Relaxed structures: Ti2PdCu2

Films of Ti2PdCu2 with (110) faces were cut to different thicknesses. Each has the bulk's composition, and bare surfaces. Indices refer to the conventional cell of the ordered crystal (P4/nmm). The in-plane lattice was held at the bulk's, and all atoms relaxed.

The (110) surface of Ti2PdCu2 (P4/nmm), 4.5 Å film, relaxed in r2SCAN:
20
Lattice="13.9647 0 0 0 4.5065 0 0 0 15.2399" pbc="T T F"
Cu 11.781 1.127 6.449
Cu 2.184 3.38 6.449
Ti 8.999 1.127 6.461
Ti 4.965 3.38 6.461
Pd 3.669 1.127 6.619
Cu 6.343 1.127 6.586
Cu 7.622 3.38 6.586
Pd 10.296 3.38 6.619
Ti 0.913 1.127 6.685
Ti 13.052 3.38 6.685
Pd 10.296 1.127 8.621
Ti 13.052 1.127 8.555
Ti 0.913 3.38 8.555
Pd 3.669 3.38 8.621
Cu 7.622 1.127 8.654
Cu 6.343 3.38 8.654
Cu 2.184 1.127 8.791
Ti 4.965 1.127 8.778
Ti 8.999 3.38 8.778
Cu 11.781 3.38 8.791

The (110) surface of Ti2PdCu2 (P4/nmm), 4.5 Å film, relaxed in PBEsol:
20
Lattice="13.8659 0 0 0 4.4797 0 0 0 15.2399" pbc="T T F"
Cu 11.705 1.12 6.45
Cu 2.161 3.36 6.45
Ti 8.939 1.12 6.464
Ti 4.927 3.36 6.464
Pd 3.636 1.12 6.631
Cu 6.292 1.12 6.587
Cu 7.574 3.36 6.587
Pd 10.23 3.36 6.631
Ti 0.897 1.12 6.683
Ti 12.969 3.36 6.683
Pd 10.23 1.12 8.608
Ti 12.969 1.12 8.557
Ti 0.897 3.36 8.557
Pd 3.636 3.36 8.608
Cu 7.574 1.12 8.653
Cu 6.292 3.36 8.653
Cu 2.161 1.12 8.79
Ti 4.927 1.12 8.776
Ti 8.939 3.36 8.776
Cu 11.705 3.36 8.79

The (110) surface of Ti2PdCu2 (P4/nmm), 6.7 Å film, relaxed in r2SCAN:
30
Lattice="13.9647 0 0 0 4.5065 0 0 0 17.4797" pbc="T T F"
Ti 9.006 1.127 6.45
Cu 11.814 1.127 6.503
Cu 2.151 3.38 6.503
Ti 4.958 3.38 6.45
Ti 0.901 1.127 6.629
Pd 3.643 1.127 6.584
Cu 6.381 1.127 6.576
Cu 7.584 3.38 6.576
Pd 10.322 3.38 6.584
Ti 13.064 3.38 6.629
Cu 2.207 1.127 8.74
Ti 4.992 1.127 8.74
Cu 7.628 1.127 8.74
Pd 10.287 1.127 8.74
Ti 13.127 1.127 8.74
Ti 0.838 3.38 8.74
Pd 3.678 3.38 8.74
Cu 6.337 3.38 8.74
Ti 8.973 3.38 8.74
Cu 11.758 3.38 8.74
Ti 0.901 1.127 10.85
Pd 3.643 1.127 10.896
Cu 6.381 1.127 10.904
Cu 7.584 3.38 10.904
Pd 10.322 3.38 10.896
Ti 13.064 3.38 10.85
Ti 9.006 1.127 11.029
Cu 11.814 1.127 10.976
Cu 2.151 3.38 10.976
Ti 4.958 3.38 11.029

The (110) surface of Ti2PdCu2 (P4/nmm), 6.7 Å film, relaxed in PBEsol:
30
Lattice="13.8659 0 0 0 4.4797 0 0 0 17.4797" pbc="T T F"
Ti 8.949 1.12 6.464
Cu 11.733 1.12 6.522
Cu 2.133 3.36 6.522
Ti 4.917 3.36 6.464
Ti 0.88 1.12 6.628
Pd 3.612 1.12 6.598
Cu 6.33 1.12 6.58
Cu 7.536 3.36 6.58
Pd 10.254 3.36 6.598
Ti 12.985 3.36 6.628
Cu 2.177 1.12 8.74
Ti 4.957 1.12 8.74
Cu 7.576 1.12 8.74
Pd 10.221 1.12 8.74
Ti 13.04 1.12 8.74
Ti 0.826 3.36 8.74
Pd 3.644 3.36 8.74
Cu 6.29 3.36 8.74
Ti 8.908 3.36 8.74
Cu 11.689 3.36 8.74
Ti 0.88 1.12 10.851
Pd 3.612 1.12 10.882
Cu 6.33 1.12 10.9
Cu 7.536 3.36 10.9
Pd 10.254 3.36 10.882
Ti 12.985 3.36 10.851
Ti 8.949 1.12 11.016
Cu 11.733 1.12 10.958
Cu 2.133 3.36 10.958
Ti 4.917 3.36 11.016

The (110) surface of Ti2PdCu2 (P4/nmm), 9.0 Å film, relaxed in r2SCAN:
40
Lattice="13.9647 0 0 0 4.5065 0 0 0 19.7196" pbc="T T F"
Ti 9.002 1.127 6.422
Ti 4.962 3.38 6.422
Cu 11.821 1.127 6.488
Cu 2.144 3.38 6.488
Pd 3.638 1.127 6.595
Cu 6.377 1.127 6.563
Cu 7.588 3.38 6.563
Pd 10.327 3.38 6.595
Ti 0.921 1.127 6.655
Ti 13.043 3.38 6.655
Ti 4.983 1.127 8.727
Cu 7.601 1.127 8.747
Pd 10.293 1.127 8.664
Ti 13.136 1.127 8.711
Ti 0.829 3.38 8.711
Pd 3.672 3.38 8.664
Cu 6.363 3.38 8.747
Ti 8.982 3.38 8.727
Cu 2.209 1.127 8.813
Cu 11.756 3.38 8.813
Cu 11.756 1.127 10.906
Cu 2.209 3.38 10.906
Ti 0.829 1.127 11.009
Cu 6.363 1.127 10.973
Ti 8.982 1.127 10.992
Ti 4.983 3.38 10.992
Cu 7.601 3.38 10.973
Ti 13.136 3.38 11.009
Pd 3.672 1.127 11.056
Pd 10.293 3.38 11.056
Pd 10.327 1.127 13.124
Ti 13.043 1.127 13.064
Ti 0.921 3.38 13.064
Pd 3.638 3.38 13.124
Cu 2.144 1.127 13.232
Cu 7.588 1.127 13.156
Cu 6.377 3.38 13.156
Cu 11.821 3.38 13.232
Ti 4.962 1.127 13.298
Ti 9.002 3.38 13.298

The (110) surface of Ti2PdCu2 (P4/nmm), 9.0 Å film, relaxed in PBEsol:
40
Lattice="13.8659 0 0 0 4.4797 0 0 0 19.7196" pbc="T T F"
Ti 8.941 1.12 6.439
Ti 4.925 3.36 6.439
Cu 11.738 1.12 6.507
Cu 2.128 3.36 6.507
Pd 3.606 1.12 6.615
Cu 6.325 1.12 6.573
Cu 7.541 3.36 6.573
Pd 10.26 3.36 6.615
Ti 0.905 1.12 6.668
Ti 12.961 3.36 6.668
Ti 4.95 1.12 8.737
Pd 10.223 1.12 8.667
Ti 13.047 1.12 8.717
Ti 0.819 3.36 8.717
Pd 3.643 3.36 8.667
Ti 8.916 3.36 8.737
Cu 2.188 1.12 8.822
Cu 7.549 1.12 8.751
Cu 6.317 3.36 8.751
Cu 11.678 3.36 8.822
Cu 11.678 1.12 10.897
Cu 2.188 3.36 10.897
Ti 0.819 1.12 11.003
Cu 6.317 1.12 10.969
Ti 8.916 1.12 10.983
Ti 4.95 3.36 10.983
Cu 7.549 3.36 10.969
Ti 13.047 3.36 11.003
Pd 3.643 1.12 11.053
Pd 10.223 3.36 11.053
Cu 7.541 1.12 13.147
Pd 10.26 1.12 13.104
Ti 12.961 1.12 13.052
Ti 0.905 3.36 13.052
Pd 3.606 3.36 13.104
Cu 6.325 3.36 13.147
Cu 2.128 1.12 13.212
Cu 11.738 3.36 13.212
Ti 4.925 1.12 13.281
Ti 8.941 3.36 13.281
